Relaxed structures: PtSeTe on ZrNBr

In the stack, the two sheets are strained by up to about 3% to share a cell.

The stack (Br26N26Pt12Se12Te12Zr26), relaxed in r2SCAN+rVV10:
114
Lattice="13.2073 0 0 6.6036 11.4378 0 0 0 27.0274" pbc="T T F"
Br 2.032 0.586 7.011
Br 11.684 1.466 7.011
Br 8.128 2.346 7.01
Br 4.571 3.226 7.01
Br 14.224 4.105 7.011
Br 10.667 4.985 7.01
Br 7.112 5.866 7.01
Br 16.764 6.746 7.01
Br 13.207 7.625 7.009
Br 9.651 8.505 7.011
Br 6.096 9.385 7.011
Br 15.747 10.266 7.011
Br 12.191 11.145 7.01
Zr 0 0.001 8.982
Zr 9.65 0.879 8.983
Zr 6.096 1.761 8.983
Zr 2.54 2.641 8.984
Zr 12.19 3.519 8.983
Zr 8.635 4.399 8.983
Zr 5.08 5.278 8.983
Zr 14.731 6.16 8.983
Zr 11.177 7.038 8.983
Zr 7.621 7.918 8.983
Zr 17.272 8.797 8.983
Zr 13.715 9.678 8.983
Zr 10.16 10.56 8.983
N 7.619 0.293 9.417
N 4.064 1.174 9.418
N 13.715 2.053 9.417
N 10.159 2.933 9.418
N 6.604 3.813 9.417
N 3.048 4.694 9.417
N 12.7 5.572 9.418
N 9.144 6.451 9.417
N 5.588 7.332 9.418
N 15.239 8.212 9.418
N 11.684 9.091 9.417
N 8.128 9.972 9.417
N 17.779 10.851 9.417
N -0.001 0 11.139
N 9.65 0.88 11.14
N 6.096 1.76 11.141
N 2.54 2.641 11.14
N 12.191 3.52 11.141
N 8.636 4.398 11.141
N 5.08 5.279 11.141
N 14.731 6.159 11.142
N 11.176 7.038 11.141
N 7.621 7.917 11.139
N 17.27 8.798 11.14
N 13.715 9.678 11.142
N 10.16 10.559 11.139
Zr 7.62 0.293 11.572
Zr 4.064 1.172 11.572
Zr 13.716 2.053 11.571
Zr 10.161 2.933 11.573
Zr 6.604 3.813 11.574
Zr 3.047 4.692 11.573
Zr 12.699 5.572 11.574
Zr 9.144 6.453 11.572
Zr 5.587 7.333 11.572
Zr 15.239 8.212 11.574
Zr 11.683 9.092 11.573
Zr 8.127 9.971 11.569
Zr 17.779 10.852 11.57
Br 2.027 0.59 13.537
Br 11.679 1.462 13.542
Br 7.118 5.867 13.548
Br 9.656 8.51 13.542
Br 6.099 9.382 13.534
Br 15.748 10.259 13.549
Br 12.19 11.149 13.549
Br 8.128 2.345 13.554
Br 4.569 3.228 13.552
Br 14.219 4.106 13.552
Br 10.668 4.987 13.552
Br 16.766 6.742 13.55
Br 13.209 7.626 13.554
Te 2.515 0.167 17.295
Te 9.115 0.173 17.286
Te 5.814 2.074 17.284
Te 12.421 2.08 17.292
Te 2.513 3.984 17.286
Te 9.115 3.984 17.284
Te 5.808 5.889 17.287
Te 12.418 5.888 17.283
Te 9.112 7.791 17.293
Te 15.715 7.797 17.286
Te 5.811 9.704 17.297
Te 12.417 9.698 17.286
Pt 0.311 0.171 18.722
Pt 6.913 0.169 18.717
Pt 3.613 2.077 18.718
Pt 10.215 2.077 18.718
Pt 6.913 3.983 18.716
Pt 13.518 3.984 18.719
Pt 3.611 5.89 18.719
Pt 10.216 5.887 18.719
Pt 6.912 7.794 18.721
Pt 13.516 7.794 18.718
Pt 10.216 9.7 18.72
Pt 16.816 9.703 18.72
Se 4.713 0.169 20.038
Se 11.315 0.171 20.039
Se 1.412 2.078 20.039
Se 8.013 2.077 20.036
Se 4.713 3.983 20.037
Se 11.317 3.982 20.038
Se 8.014 5.887 20.038
Se 14.618 5.889 20.04
Se 4.71 7.796 20.038
Se 11.316 7.794 20.039
Se 8.015 9.7 20.039
Se 14.616 9.701 20.038
